Relaxed surfaces of VAl23S24Te12 (P1)

Miller indices refer to the conventional cell with roughly a = 10.1 Å, b = 15.9 Å, c = 10.2 Å, alpha = 71.4°, beta = 90.0°, gamma = 90.0°. A slab's termination, or an adsorbate's site, needn't be the most stable one. Unless it was free, the lattice is the bulk crystal's, which may come from another functional.

A (010) slab with N added as an adsorbate (23 Al, 1 N, 24 S, 12 Te and 1 V atoms, net moment 1 μB), relaxed in RPBE with the first 49 atoms held:
61
Lattice="10.3028 0 0 -0.0391 10.4644 0 0 0 29.9838" pbc="T T F"
Te 8.965 3.132 5.706
S 4.811 1.429 6.243
S 9.24 7.225 6.802
Al 6.792 2.498 7.08
S 1.355 10.127 7.346
Al 8.616 5.089 7.37
S 6.267 4.814 7.491
Al 3.647 0.203 7.578
Al 0.788 7.85 7.754
Te 2.667 6.282 8.466
Te 7.595 0.899 8.98
Al 6.597 5.188 9.711
Al 1.451 10.439 9.7
S 8.927 4.881 9.81
S 3.779 10.111 9.787
S 1.227 2.272 9.941
S 6.349 7.488 9.948
Al 9.2 2.581 10.035
Al 4.021 7.811 10.043
Te 5.143 3.613 11.166
Te -0.001 8.855 11.154
Al 1.136 2.58 12.268
Al 6.261 7.814 12.275
S 9.114 2.261 12.363
S 3.935 7.498 12.37
S 1.364 4.876 12.522
S 6.511 10.113 12.513
Al 3.69 5.199 12.616
Al 8.838 10.427 12.605
Te 2.598 1.002 13.717
Te 7.717 6.236 13.73
Al 1.449 5.186 14.85
Al 6.602 10.435 14.84
S 3.781 4.879 14.941
S 8.931 10.115 14.932
S 6.38 2.268 15.093
S 1.198 7.484 15.074
Al 4.049 2.582 15.175
Al 9.176 7.816 15.179
Te -0.003 3.625 16.329
Te 5.161 8.84 16.286
Al 6.276 2.594 17.421
Al 1.121 7.808 17.399
S 3.953 2.259 17.499
S 9.094 7.508 17.507
S 1.373 10.103 17.617
S 6.507 4.895 17.672
Al 3.694 10.419 17.732
Al 8.834 5.213 17.769
Te 2.566 6.115 18.728
Te 7.721 0.965 18.803
Al 4.241 7.692 19.799
S 9.125 4.988 20.031
S 3.86 9.943 20.032
V 1.447 10.384 19.99
Al 6.777 5.039 20.053
Al 8.992 2.684 20.414
N 0.631 9.177 20.542
S 0.742 1.939 20.809
S 6.011 6.982 20.883
Te 6.523 2.812 21.51

A (010) slab (23 Al, 24 S, 12 Te and 1 V atoms, net moment 2.6 μB), relaxed in RPBE with the first 49 atoms held:
60
Lattice="10.3028 0 0 -0.0391 10.4644 0 0 0 29.9838" pbc="T T F"
Te 8.965 3.132 5.706
S 4.811 1.429 6.243
S 9.24 7.225 6.802
Al 6.792 2.498 7.08
S 1.355 10.127 7.346
Al 8.616 5.089 7.37
S 6.267 4.814 7.491
Al 3.647 0.203 7.578
Al 0.788 7.85 7.754
Te 2.667 6.282 8.466
Te 7.595 0.899 8.98
Al 6.597 5.188 9.711
Al 1.451 10.439 9.7
S 8.927 4.881 9.81
S 3.779 10.111 9.787
S 1.227 2.272 9.941
S 6.349 7.488 9.948
Al 9.2 2.581 10.035
Al 4.021 7.811 10.043
Te 5.143 3.613 11.166
Te -0.001 8.855 11.154
Al 1.136 2.58 12.268
Al 6.261 7.814 12.275
S 9.114 2.261 12.363
S 3.935 7.498 12.37
S 1.364 4.876 12.522
S 6.511 10.113 12.513
Al 3.69 5.199 12.616
Al 8.838 10.427 12.605
Te 2.598 1.002 13.717
Te 7.717 6.236 13.73
Al 1.449 5.186 14.85
Al 6.602 10.435 14.84
S 3.781 4.879 14.941
S 8.931 10.115 14.932
S 6.38 2.268 15.093
S 1.198 7.484 15.074
Al 4.049 2.582 15.175
Al 9.176 7.816 15.179
Te -0.003 3.625 16.329
Te 5.161 8.84 16.286
Al 6.276 2.594 17.421
Al 1.121 7.808 17.399
S 3.953 2.259 17.499
S 9.094 7.508 17.507
S 1.373 10.103 17.617
S 6.507 4.895 17.672
Al 3.694 10.419 17.732
Al 8.834 5.213 17.769
Te 7.877 0.945 18.544
Te 2.476 6.287 18.997
Al 4.372 7.853 19.714
V 1.506 0.004 19.956
S 9.163 4.88 20.004
S 3.873 10.08 20.04
Al 6.81 5.093 20.084
Al 8.724 2.578 20.413
S 6.192 7.182 20.711
S 0.365 1.512 21.142
Te 6.46 3.073 21.709
